Relaxed structures: AgAlSnS4

Biaxial strain was applied to AgAlSnS4 in the (001) plane. Positive strain is tensile. The atoms and the rest of the lattice relaxed, so that the only stress is the imposed one.

AgAlSnS4 (I-4), relaxed in LDA (VASP):
{"group": "I-4", "cell": {"a": 5.551, "c": 10.125}, "sites": [["Ag", "2a", 0, 0, 0], ["Al", "2d", 0, 0.5, 0.75], ["S", "8g", 0.2429, 0.2467, 0.357], ["Sn", "2b", 0, 0, 0.5]]}

AgAlSnS4 (I-4), -0.8% biaxial strain in the (001) plane, relaxed in r2SCAN (our DFT code):
{"group": "I-4", "cell": {"a": 5.741, "c": 10.211}, "sites": [["Ag", "2a", 0, 0, 0], ["Al", "2d", 0, 0.5, 0.75], ["S", "8g", 0.2309, 0.7517, 0.6399], ["Sn", "2b", 0, 0, 0.5]]}

AgAlSnS4 (I-4), -0.8% biaxial strain in the (001) plane, relaxed in PBEsol (our DFT code):
{"group": "I-4", "cell": {"a": 5.611, "c": 10.248}, "sites": [["Ag", "2a", 0, 0, 0], ["Al", "2d", 0, 0.5, 0.75], ["S", "8g", 0.2426, 0.7553, 0.6418], ["Sn", "2b", 0, 0, 0.5]]}

AgAlSnS4 (I-4), -0.8% biaxial strain in the (001) plane, relaxed in LDA (VASP):
{"group": "I-4", "cell": {"a": 5.507, "c": 10.223}, "sites": [["Ag", "2a", 0, 0, 0], ["Al", "2d", 0, 0.5, 0.75], ["S", "8g", 0.2416, 0.2484, 0.3568], ["Sn", "2b", 0, 0, 0.5]]}

AgAlSnS4 (I-4), +0.8% biaxial strain in the (001) plane, relaxed in r2SCAN (our DFT code):
{"group": "I-4", "cell": {"a": 5.834, "c": 10.001}, "sites": [["Ag", "2a", 0, 0, 0], ["Al", "2d", 0, 0.5, 0.75], ["S", "8g", 0.2276, 0.7498, 0.6395], ["Sn", "2b", 0, 0, 0.5]]}

AgAlSnS4 (I-4), +0.8% biaxial strain in the (001) plane, relaxed in PBEsol (our DFT code):
{"group": "I-4", "cell": {"a": 5.702, "c": 10.049}, "sites": [["Ag", "2a", 0, 0, 0], ["Al", "2d", 0, 0.5, 0.75], ["S", "8g", 0.2392, 0.7528, 0.6414], ["Sn", "2b", 0, 0, 0.5]]}

AgAlSnS4 (I-4), +0.8% biaxial strain in the (001) plane, relaxed in LDA (VASP):
{"group": "I-4", "cell": {"a": 5.596, "c": 10.022}, "sites": [["Ag", "2a", 0, 0, 0], ["Al", "2d", 0, 0.5, 0.75], ["S", "8g", 0.2442, 0.2451, 0.3572], ["Sn", "2b", 0, 0, 0.5]]}

AgAlSnS4 (I-4), +1.6% biaxial strain in the (001) plane, relaxed in r2SCAN (our DFT code):
{"group": "I-4", "cell": {"a": 5.88, "c": 9.895}, "sites": [["Ag", "2a", 0, 0, 0], ["Al", "2d", 0, 0.5, 0.75], ["S", "8g", 0.226, 0.7489, 0.6393], ["Sn", "2b", 0, 0, 0.5]]}

AgAlSnS4 (I-4), +1.6% biaxial strain in the (001) plane, relaxed in PBEsol (our DFT code):
{"group": "I-4", "cell": {"a": 5.747, "c": 9.946}, "sites": [["Ag", "2a", 0, 0, 0], ["Al", "2d", 0, 0.5, 0.75], ["S", "8g", 0.2376, 0.7517, 0.6412], ["Sn", "2b", 0, 0, 0.5]]}

AgAlSnS4 (I-4), +1.6% biaxial strain in the (001) plane, relaxed in LDA (VASP):
{"group": "I-4", "cell": {"a": 5.641, "c": 9.919}, "sites": [["Ag", "2a", 0, 0, 0], ["Al", "2d", 0, 0.5, 0.75], ["S", "8g", 0.2434, 0.7546, 0.6426], ["Sn", "2b", 0, 0, 0.5]]}

AgAlSnS4 (I-4), +1.6% biaxial strain in the (001) plane, other dimensions held, relaxed in r2SCAN (our DFT code):
{"group": "I-4", "cell": {"a": 5.88, "c": 10.107}, "sites": [["Ag", "2a", 0, 0, 0], ["Al", "2d", 0, 0.5, 0.75], ["S", "8g", 0.2238, 0.7473, 0.6378], ["Sn", "2b", 0, 0, 0.5]]}

AgAlSnS4 (I-4), +1.6% biaxial strain in the (001) plane, other dimensions held, relaxed in PBEsol (our DFT code):
{"group": "I-4", "cell": {"a": 5.747, "c": 10.149}, "sites": [["Ag", "2a", 0, 0, 0], ["Al", "2d", 0, 0.5, 0.75], ["S", "8g", 0.2354, 0.7501, 0.6396], ["Sn", "2b", 0, 0, 0.5]]}

AgAlSnS4 (I-4), +1.6% biaxial strain in the (001) plane, other dimensions held, relaxed in LDA (VASP):
{"group": "I-4", "cell": {"a": 5.641, "c": 10.124}, "sites": [["Ag", "2a", 0, 0, 0], ["Al", "2d", 0, 0.5, 0.75], ["S", "8g", 0.2413, 0.7528, 0.6409], ["Sn", "2b", 0, 0, 0.5]]}
